Relaxed structures: amorphous Al37Si34P29 oxide

A learned potential made each cell by melting and quenching, and DFT then relaxed it at 0 K.

A cell of the glass, with its volume free (Al12O65P10Si11), relaxed in r2SCAN+rVV10:
98
Lattice="11.2921 0 0 0 11.2921 0 0 0 11.2921" pbc="T T T"
Si 10.616 3.543 0.016
O 7.927 0.84 0.102
Si 3.762 8.326 0.058
O 11.183 0.116 0.195
O 2.874 4.286 0.282
O 2.524 0.481 0.469
O 5.261 7.942 0.613
O 10.492 8.045 0.81
Si 6.478 8.983 0.768
Si 1.667 3.564 0.966
O 9.119 3.647 0.988
O 5.916 10.466 1.105
O 3.149 9.31 1.161
O 0.22 4.213 1.343
O 7.726 8.394 1.564
Si 2.684 10.745 1.666
Si 11.119 11.106 1.8
Al 9.363 8.617 2.066
O 9.853 10.25 2.202
O 10.846 1.32 2.347
O 2.31 2.805 2.277
O 1.227 10.555 2.398
Al 9.126 3.886 2.733
O 3.686 0.024 2.82
O 7.498 3.167 2.968
O 9.333 5.572 3.014
O 6.1 1.137 3.174
O 8.519 0.972 3.642
O 9.76 7.88 3.647
Si 4.634 0.807 3.808
Si 10.128 1.437 3.79
P 7.293 1.901 3.798
P 2.535 2.784 3.788
O 4.01 2.357 4.028
O 10.049 3.039 3.955
P 10.033 6.453 4.025
O 0.228 6.162 4.192
O 1.678 1.723 4.388
O 2.243 4.133 4.395
O 10.78 0.439 4.852
O 4.85 0.039 5.206
O 7.024 2.166 5.249
Al 1.124 5.132 5.309
O 9.358 6.147 5.436
Al 1.121 0.481 5.453
O 2.435 10.765 5.943
O 8.6 3.864 6.205
O 11.064 4.485 6.242
P 9.617 4.927 6.463
O 2.166 5.864 6.485
Si 3.932 10.905 6.48
O 7.986 0.263 6.651
Al 8.137 2.149 6.683
O 0.858 1.258 7.01
O 4.425 9.593 7.278
O 10.261 10.85 7.429
O 9.815 2.018 7.504
O 4.266 0.861 7.552
P 8.671 10.774 7.74
P 10.895 1.001 7.781
O 9.398 5.556 7.815
P 2.063 6.349 7.931
O 2.658 7.781 7.943
O 8.31 9.314 7.914
O 6.997 2.435 7.993
O 5.187 7.251 8.245
O 0.614 6.476 8.324
O 6.31 4.791 8.351
Si 4.103 8.441 8.369
P 6.287 3.368 8.914
O 2.814 5.419 8.864
P 4.224 1.343 9.019
O 4.764 2.864 8.972
O 8.514 0.23 9.063
Al 10.451 5.996 9.135
O 0.006 0.783 9.244
Si 6.03 6.24 9.22
O 2.792 1.375 9.437
O 7.411 6.957 9.543
Al 8.226 8.513 9.544
O 9.89 7.574 9.743
O 5.248 0.611 9.874
O 3.993 9.05 9.864
O 10.602 4.73 10.237
O 6.862 3.294 10.324
O 0.739 8.97 10.251
O 5.142 5.631 10.388
Al 9.654 0.369 10.489
O 9.767 2.269 10.525
Al 3.425 5.54 10.55
O 6.989 9.462 10.476
O 9.557 9.728 10.455
Al 1.349 0.949 10.564
P 10.684 8.622 10.693
Al 6.511 11.181 10.918
O 0.893 2.609 11.122
Al 8.169 2.561 11.225
O 2.865 7.036 11.168

A cell of the glass, with its volume free (Al13O66P9Si12), relaxed in r2SCAN+rVV10:
100
Lattice="11.3202 0 0 0 11.3202 0 0 0 11.3202" pbc="T T T"
O 3.44 5.457 0.11
O 11.302 8.919 0.079
O 6.362 9.997 0.409
O 3.136 2.554 0.464
P 7.674 10.711 0.645
O 1.521 0.602 0.8
Al 8.263 2.398 0.884
O 10.928 4.326 0.917
O 8.133 4.254 1.048
O 3.687 10.347 1.034
O 7.448 0.865 1.088
Al 3.363 4.126 1.28
O 1.099 7.003 1.494
Si 0.417 8.436 1.614
O 8.486 9.977 1.692
Si 2.35 10.815 1.713
O 4.993 3.992 1.903
Al 0.681 5.399 1.949
Al 9.568 4.407 2.055
O 1.387 9.627 2.143
O 2.039 4.446 2.283
O 9.343 2.653 2.423
O 10.483 8.392 2.588
O 2.617 0.476 3.017
O 10.403 5.642 2.98
O 5.672 6.232 3.133
O 7.997 6.967 3.225
Si 5.566 4.58 3.254
Al 8.735 10.399 3.39
O 6.082 8.64 3.452
O 9.906 0.317 3.552
Al 9.717 7.241 3.604
O 7.012 3.997 3.692
Si 9.774 1.861 3.846
P 6.623 7.236 3.822
O 7.156 11.016 3.834
O 4.54 10.687 3.979
P 3.419 0.339 4.313
O 11.148 2.499 4.367
Si 6.017 10.068 4.368
O 4.547 4.324 4.473
O 8.996 9.094 4.542
O 4.043 1.716 4.624
O 8.585 2.256 4.887
O 2.101 3.488 4.956
Si 7.789 3.646 5.102
Si 3.627 3.237 5.189
O 6.593 7.076 5.327
O 8.73 4.867 5.447
O 10.174 7.175 5.386
O 2.521 11.171 5.407
Si 0.693 3.046 5.65
O 6.006 9.712 5.908
Si 9.476 8.584 5.998
O 0.018 4.354 6.239
O 6.68 3.378 6.252
Al 10.111 5.539 6.251
O 1.062 1.866 6.693
O 4.073 3.278 6.749
Al 6.632 8.298 6.663
O 10.556 9.669 6.652
O 3.471 6.85 6.865
Al 2.067 0.498 7.002
O 8.303 8.452 7.049
Si 5.499 3.867 7.194
O 5.494 5.439 7.472
O 3.658 0.546 7.727
O 9.856 6.241 7.783
P 4.566 6.686 7.802
O 1.088 10.655 7.927
O 5.616 7.785 7.977
P 10.965 10.246 8.029
O 10.092 0.103 8.463
O 5.816 3.262 8.679
O 7.653 1.524 8.915
O 10.712 9.117 9.054
Si 4.067 0.224 9.221
Si 9.792 5.711 9.27
O 4.056 6.351 9.274
P 6.435 2.17 9.533
O 10.679 4.393 9.461
Al 9.07 0.789 9.713
O 1.456 7.739 9.655
O 4.412 10.077 9.665
O 5.35 1.15 9.824
O 8.297 5.408 9.779
O 2.782 0.827 10.051
P 0.115 8.088 10.086
O 10.373 6.968 10.233
O 0.965 2.385 10.528
O 8.477 10.775 10.653
O 6.853 2.944 10.809
Al 10.863 3.344 10.772
P 4.459 6.356 10.785
O 9.523 2.104 10.887
Al 7.249 4.776 10.937
O 5.846 5.747 10.931
P 2.118 1.649 11.144
O 4.489 7.767 11.317
Al 4.739 9.505 11.268

A cell of the glass, with its volume free (Al12O65P10Si11), relaxed in r2SCAN+rVV10:
98
Lattice="10.9364 0 0 0 10.9364 0 0 0 10.9364" pbc="T T T"
Al 5.859 6.859 0.083
Si 10.158 9.304 0.07
Si 7.267 9.616 0.113
O 1.574 6.223 0.164
O 9.634 6.208 0.21
O 6.108 8.524 0.294
Si 8.435 2.611 0.37
O 0.307 3.729 0.401
P 8.221 5.675 0.395
O 8.682 8.808 0.356
O 3.535 10.682 0.6
O 6.895 2.296 0.768
O 8.444 4.218 0.811
Al 3.223 1.461 0.887
O 4.406 6.253 1.077
Al 1.399 7.842 1.079
O 1.519 1.564 1.151
O 0.285 9.158 1.196
O 9.615 1.912 1.257
O 7.246 10.68 1.309
Si 0.228 2.475 1.401
O 7.37 6.278 1.547
O 4.435 2.323 1.788
Si 5.99 2.475 2.097
Si 4.285 6.579 2.724
O 1.405 7.603 2.741
O 4.083 8.263 2.736
O 0.266 2.888 2.993
O 6.565 3.74 3.029
Al 7.122 10.694 2.995
Al 7.099 5.465 3.142
O 6.435 1.389 3.272
O 3.025 5.881 3.448
O 5.637 6.282 3.497
O 6.069 9.463 3.623
O 8.681 5.597 3.815
P 4.596 9.244 3.822
O 3.832 10.562 3.826
Si 1.641 6.633 3.957
P 1.197 2.634 4.206
O 0.249 5.77 4.199
O 8.414 10.645 4.187
O 1.548 1.149 4.297
O 2.294 3.567 4.386
Al 6.85 2.56 4.642
P 9.739 6.315 4.694
O 9.675 7.777 4.706
O 8.602 2.96 4.785
Al 2.915 0.45 5.16
O 4.388 8.528 5.176
O 0.114 2.824 5.4
O 2.004 7.407 5.351
P 8.19 0.141 5.624
O 5.765 3.421 5.668
O 7.036 1.114 5.754
P 9.61 2.527 5.814
O 9.532 0.955 5.995
O 3.725 1.713 6.07
O 9.572 5.621 6.082
Si 2.959 8.499 6.054
O 2.45 10.01 6.115
Si 4.499 3.032 6.522
O 8.061 9.992 6.627
O 3.646 4.496 6.695
O 1.198 4.799 6.809
O 9.429 3.149 7.168
Al 10.681 5.603 7.389
O 3.433 7.947 7.492
P 2.443 4.71 7.623
O 0.214 7.293 7.629
O 6.043 8.38 7.897
O 10.931 9.826 7.935
Al 7.496 9.268 8.115
O 4.837 2.872 8.202
O 8.932 8.232 8.249
P 10.424 8.399 8.34
O 2.432 3.352 8.492
Si 4.622 8.198 8.548
O 0.287 1.577 8.613
O 2.517 5.788 8.665
Al 10.11 2.934 8.786
O 10.58 4.723 8.964
Si 0.391 0.069 9.086
P 3.79 3.093 9.315
O 4.161 9.6 9.344
O 4.622 6.959 9.642
O 7.329 10.215 9.553
O 1.894 10.546 9.616
O 8.757 2.551 9.763
O 10.817 8.264 9.835
O 3.575 1.866 10.119
O 4.014 4.312 10.19
O 7.232 5.926 10.189
O 10.245 10.747 10.262
Al 3.257 5.976 10.365
P 3.053 9.841 10.383
Al 0.136 5.272 10.628
O 2.64 8.473 10.898

A cell of the glass, with its volume free (Al12O65P10Si11), relaxed in r2SCAN+rVV10:
98
Lattice="11.0851 0 0 0 11.0851 0 0 0 11.0851" pbc="T T T"
O 8.113 5.838 0
O 4.294 0.613 0.183
O 8.928 1.648 0.277
Al 3.832 2.316 0.323
Al 8.069 0.114 0.354
O 5.375 9.534 0.436
O 1.012 5.671 0.73
O 9.279 9.984 0.799
O 2.178 2.723 0.915
O 5.611 6.94 1.019
O 10.377 7.696 1.091
P 5.198 10.936 1.134
P 4.219 6.377 1.191
O 6.623 0.353 1.367
Al 7.269 6.579 1.378
O 4.902 2.781 1.548
O 3.301 7.576 1.572
P 9.405 8.751 1.649
Si 0.165 6.434 1.841
O 8.05 8.071 1.83
O 4.134 5.367 2.302
P 1.833 2.491 2.392
O 2.015 0.94 2.545
O 7.171 5.354 2.536
O 4.499 10.806 2.502
O 10.232 5.445 2.562
O 0.387 2.85 2.671
Al 4.503 3.72 2.884
O 1.087 7.277 2.879
Si 2.518 7.987 3.006
O 9.968 9.251 2.994
O 2.4 9.587 3.221
O 2.811 3.217 3.33
Al 10.216 3.895 3.341
O 8.487 3.428 3.385
Si 3.067 11.067 3.371
P 7.31 4.371 3.689
O 5.974 3.679 3.878
O 3.303 7.401 4.257
Si 9.565 8.877 4.535
O 3.369 0.699 4.742
O 8.035 9.357 4.73
O 9.643 7.316 4.754
O 7.617 5.193 4.941
O 5.728 8.119 4.901
O 10.627 4.095 5.026
O 0.326 0.995 5.503
Si 4.339 7.459 5.49
O 10.584 9.697 5.479
Al 8.622 6.344 5.713
Si 6.907 8.822 5.751
O 4.599 5.906 5.869
O 4.398 3.212 6.22
Al 3.478 1.674 6.257
P 10.671 11.071 6.252
P 10.063 4.059 6.429
O 8.896 3.101 6.557
O 7.559 7.507 6.632
O 9.246 0.314 6.691
O 3.876 8.403 6.696
Si 4.018 4.68 6.766
O 9.613 5.47 6.834
O 6.548 9.924 6.801
O 2.387 4.759 6.859
O 4.267 0.33 7.109
O 2.206 2.165 7.368
O 0.039 3.646 7.434
Al 8.553 1.688 7.523
O 0.29 10.611 7.598
Al 5.925 0.185 7.71
O 0.394 7.903 7.679
Al 3.83 9.791 7.723
Si 1.653 3.605 7.765
O 6.927 1.504 7.939
O 4.533 5.125 8.289
Al 7.572 7.304 8.411
Si 0.924 9.362 8.386
O 7.558 5.556 8.658
O 2.429 9.608 8.683
O 9.171 7.84 8.774
O 5.127 10.105 8.929
O 9.571 1.919 8.985
P 10.634 7.561 8.973
O 1.684 4.108 9.297
O 10.881 6.196 9.511
O 6.473 7.963 9.552
Si 4.461 4.666 9.817
O 0.125 8.812 9.768
O 4.06 3.151 9.941
O 8.034 3.532 10.028
P 7.445 4.964 10.039
Si 6.125 9.452 10.021
O 7.387 10.445 10.042
P 9.332 2.635 10.284
Al 0.574 4.822 10.378
O 6.002 4.761 10.439
O 10.405 3.587 10.728
O 3.767 5.778 10.895

A cell of the glass, with its volume free (Al13O66P9Si12), relaxed in r2SCAN+rVV10:
100
Lattice="11.4909 0 0 0 11.4909 0 0 0 11.4909" pbc="T T T"
O 6.081 3.139 0.047
O 3.941 9.037 0.028
Si 11.359 10.151 0.044
O 6.79 5.976 0.186
Al 2.128 0.861 0.419
P 6.787 1.88 0.481
O 1.323 2.352 0.451
O 1.126 10.965 0.587
O 5.597 0.821 0.71
Si 0.018 2.988 1.105
O 8.686 7.716 1.079
O 10.877 8.953 1.063
Si 7.163 7.109 1.189
O 6.253 8.435 1.173
Si 4.754 8.988 1.387
O 3.31 0.796 1.732
O 10.75 6.563 1.691
O 7.506 2.004 1.829
P 10.055 7.899 1.779
O 10.704 1.709 1.875
P 4.744 0.471 1.978
O 2.108 6.198 2.011
O 4.941 10.455 2.154
O 0.267 4.026 2.29
Al 0.527 5.685 2.503
O 3.984 8.11 2.474
O 6.995 6.435 2.717
O 4.612 5.608 2.781
Si 3.344 6.701 2.861
O 10.228 11.051 3.05
P 10.779 0.963 3.224
O 5.293 1.263 3.15
O 6.43 4.027 3.189
O 9.88 8.331 3.207
Al 6.704 2.329 3.342
P 6.013 5.454 3.388
O 0.75 0.871 3.721
O 9.949 1.774 4.244
O 0.275 6.188 4.269
Al 9.963 9.765 4.35
O 2.912 6.821 4.392
O 8.281 10 4.575
O 6.007 5.769 4.879
O 7.239 1.917 4.965
Al 1.217 11.35 5.103
Si 1.671 6.251 5.23
O 8.506 6.531 5.231
Al 10.226 6.61 5.318
O 5.857 10.857 5.251
O 6.445 8.245 5.38
O 1.886 9.728 5.381
O 10.706 8.281 5.523
Si 7 9.752 5.466
O 11.16 10.557 5.508
Al 8.927 1.907 5.648
O 1.991 4.819 5.795
Si 7.019 6.782 5.769
Al 5.983 0.959 5.881
O 4.484 1.855 5.95
O 2.145 0.96 6.125
Si 0.557 9.072 6.096
O 1.463 7.377 6.429
O 9.225 3.348 6.599
O 10.565 5.462 6.595
O 9.001 0.51 6.693
P 3.265 1.673 6.834
O 7.548 9.95 7.045
O 0.154 3.281 7.178
P 10.373 4.112 7.275
O 6.75 6.451 7.308
Al 1.672 4.176 7.379
O 6.7 0.781 7.493
O 4.11 6.424 7.529
O 2.857 2.91 7.554
P 7.934 11.349 7.585
O 0.386 9.245 7.708
Al 2.477 6.801 7.912
O 3.824 0.749 7.995
Si 5.488 6.353 8.378
O 1.646 5.447 8.51
O 10.125 4.417 8.763
O 1.986 10.857 8.902
O 2.568 8.296 9.004
Si 1.289 9.363 8.997
O 8.427 11.104 8.973
P 3.378 11.439 9.245
O 5.724 5.023 9.252
O 4.422 10.364 9.306
O 5.446 7.656 9.359
O 9.896 1.961 9.606
Al 4.212 8.695 9.847
Si 9.71 3.479 10.085
Al 9.13 0.571 10.243
O 0.397 9.232 10.29
O 8.247 3.98 10.378
O 3.209 0.81 10.46
Al 6.681 4.599 10.615
O 7.661 1.181 10.996
O 10.093 11.023 11.181
O 10.602 3.677 11.438

A cell of the glass, with its volume free (Al12O65P10Si11), relaxed in r2SCAN+rVV10:
98
Lattice="11.1461 0 0 0 11.1461 0 0 0 11.1461" pbc="T T T"
O 1.159 4.999 0.169
Al 10.423 0.185 0.305
O 5.34 0.137 0.361
O 8.835 8.309 0.518
O 2.573 10.402 0.526
O 3.428 4.109 0.659
Si 7.999 9.641 0.711
O 0.747 1.129 0.766
O 2.159 7.961 0.935
Al 4.989 9.71 0.995
O 10.028 6.005 1.094
O 7.024 5.838 1.155
O 9.005 10.762 1.304
Si 1.436 11.075 1.538
O 6.66 9.243 1.572
O 0.188 10.035 1.61
Al 0.431 5.598 1.676
Al 3.761 4.575 2.365
O 4.352 8.802 2.362
O 5.489 4.479 2.548
O 0.623 4.105 2.604
P 6.563 5.535 2.598
Al 2.745 7.69 2.646
O 3.502 6.185 2.738
O 1.012 6.86 2.805
Al 10.087 10.311 2.916
O 2.161 11.125 3.004
Al 5.967 8.609 3.147
O 10.154 0.91 3.173
O 7.693 4.818 3.315
O 6.295 6.87 3.272
O 2.868 3.496 3.482
O 9.111 9.041 3.54
P 1.419 3.774 3.868
O 9.967 5.79 3.978
O 2.408 8.821 4.037
O 9.41 3.193 4.247
O 6.147 9.92 4.234
P 1.751 10.172 4.217
Al 0.381 6.394 4.35
O 0.258 10.061 4.269
Si 10.36 1.909 4.377
Si 8.914 4.692 4.366
O 0.79 2.493 4.486
O 1.294 4.939 4.87
Al 9.519 8.545 5.133
O 2.253 10.921 5.442
O 11.087 7.58 5.57
Si 6.142 10.693 5.637
O 8.285 7.392 5.709
O 10.042 1.219 5.798
O 4.777 0.458 5.895
O 7.476 0.468 5.903
O 8.352 4.91 5.9
O 9.397 9.803 6.309
Si 8.989 0.169 6.44
Si 3.348 0.122 6.632
P 8.318 6.254 6.706
O 6.141 9.529 6.764
Al 0.04 7.126 7.259
O 3.562 9.856 7.409
O 4.014 5.687 7.518
O 7.076 6.213 7.548
O 9.631 6.313 7.53
O 2.653 1.221 7.567
O 2.154 3.958 7.572
O 1.551 6.342 7.724
P 2.644 5.315 8.025
Si 5.051 9.442 7.957
O 9.148 0.557 8.065
O 0.089 8.665 8.115
O 6.266 3.506 8.295
Al 5.496 6.338 8.339
O 11.096 2.164 8.387
Al 1.723 2.436 8.353
O 5.078 7.983 8.518
O 8.7 2.896 8.702
P 9.738 1.716 8.885
O 5.406 10.712 8.927
P 7.185 2.974 9.287
O 2.859 5.285 9.612
P 0.22 8.835 9.595
O 6.889 1.564 9.829
O 1.807 8.848 9.816
O 2.071 2.97 10.026
O 5.765 5.815 9.97
O 10.798 10.104 10.131
Si 6.234 0.11 10.173
O 8.433 6.223 10.178
O 9.709 1.361 10.342
O 10.832 7.546 10.254
O 7.464 10.208 10.434
O 7.389 3.825 10.583
Si 7.102 5.451 10.706
P 2.357 4.274 10.75
O 4.152 8.84 10.792
Si 9.508 6.975 11.126
P 2.689 8.952 11.104
